Relaxed structures from a DFT study of a free-standing 3.06 nm thick (111) film of NiAl (Pm-3m); 37 atomic layers, both faces Al-terminated

They can include metastable forms, forms that only their symmetry keeps from distorting, and reference structures, such as a clean host or a free molecule. Many lattices were held, and may come from another functional.

A film (19 Al and 18 Ni atoms), relaxed in PBEsol:
37
Lattice="4.0469 0 0 2.0234 3.5047 0 0 0 44.7" pbc="T T F"
Al 0 0 7.521
Ni 2.023 1.168 8.371
Al 4.047 2.336 9.048
Ni 0 0 9.961
Al 2.023 1.168 10.789
Ni 4.047 2.336 11.592
Al 0 0 12.43
Ni 2.023 1.168 13.274
Al 4.047 2.336 14.08
Ni 0 0 14.911
Al 2.023 1.168 15.743
Ni 4.047 2.336 16.554
Al 0 0 17.394
Ni 2.023 1.168 18.225
Al 4.047 2.336 19.042
Ni 0 0 19.874
Al 2.023 1.168 20.698
Ni 4.047 2.336 21.524
Al 0 0 22.35
Ni 2.023 1.168 23.176
Al 4.047 2.336 24.002
Ni 0 0 24.826
Al 2.023 1.168 25.658
Ni 4.047 2.336 26.475
Al 0 0 27.306
Ni 2.023 1.168 28.146
Al 4.047 2.336 28.957
Ni 0 0 29.789
Al 2.023 1.168 30.62
Ni 4.047 2.336 31.426
Al 0 0 32.27
Ni 2.023 1.168 33.108
Al 4.047 2.336 33.911
Ni 0 0 34.739
Al 2.023 1.168 35.652
Ni 4.047 2.336 36.329
Al 0 0 37.179

A film (19 Al and 18 Ni atoms), relaxed in r2SCAN:
37
Lattice="4.0469 0 0 2.0235 3.5047 0 0 0 44.7" pbc="T T F"
Al 0 0 7.533
Ni 2.023 1.168 8.37
Al 4.047 2.336 9.046
Ni 0 0 9.965
Al 2.023 1.168 10.788
Ni 4.047 2.336 11.589
Al 0 0 12.434
Ni 2.023 1.168 13.274
Al 4.047 2.336 14.079
Ni 0 0 14.908
Al 2.023 1.168 15.746
Ni 4.047 2.336 16.557
Al 0 0 17.391
Ni 2.023 1.168 18.219
Al 4.047 2.336 19.042
Ni 0 0 19.876
Al 2.023 1.168 20.696
Ni 4.047 2.336 21.522
Al 0 0 22.35
Ni 2.023 1.168 23.178
Al 4.047 2.336 24.004
Ni 0 0 24.824
Al 2.023 1.168 25.658
Ni 4.047 2.336 26.481
Al 0 0 27.309
Ni 2.023 1.168 28.143
Al 4.047 2.336 28.954
Ni 0 0 29.792
Al 2.023 1.168 30.621
Ni 4.047 2.336 31.426
Al 0 0 32.266
Ni 2.023 1.168 33.111
Al 4.047 2.336 33.912
Ni 0 0 34.735
Al 2.023 1.168 35.654
Ni 4.047 2.336 36.33
Al 0 0 37.167
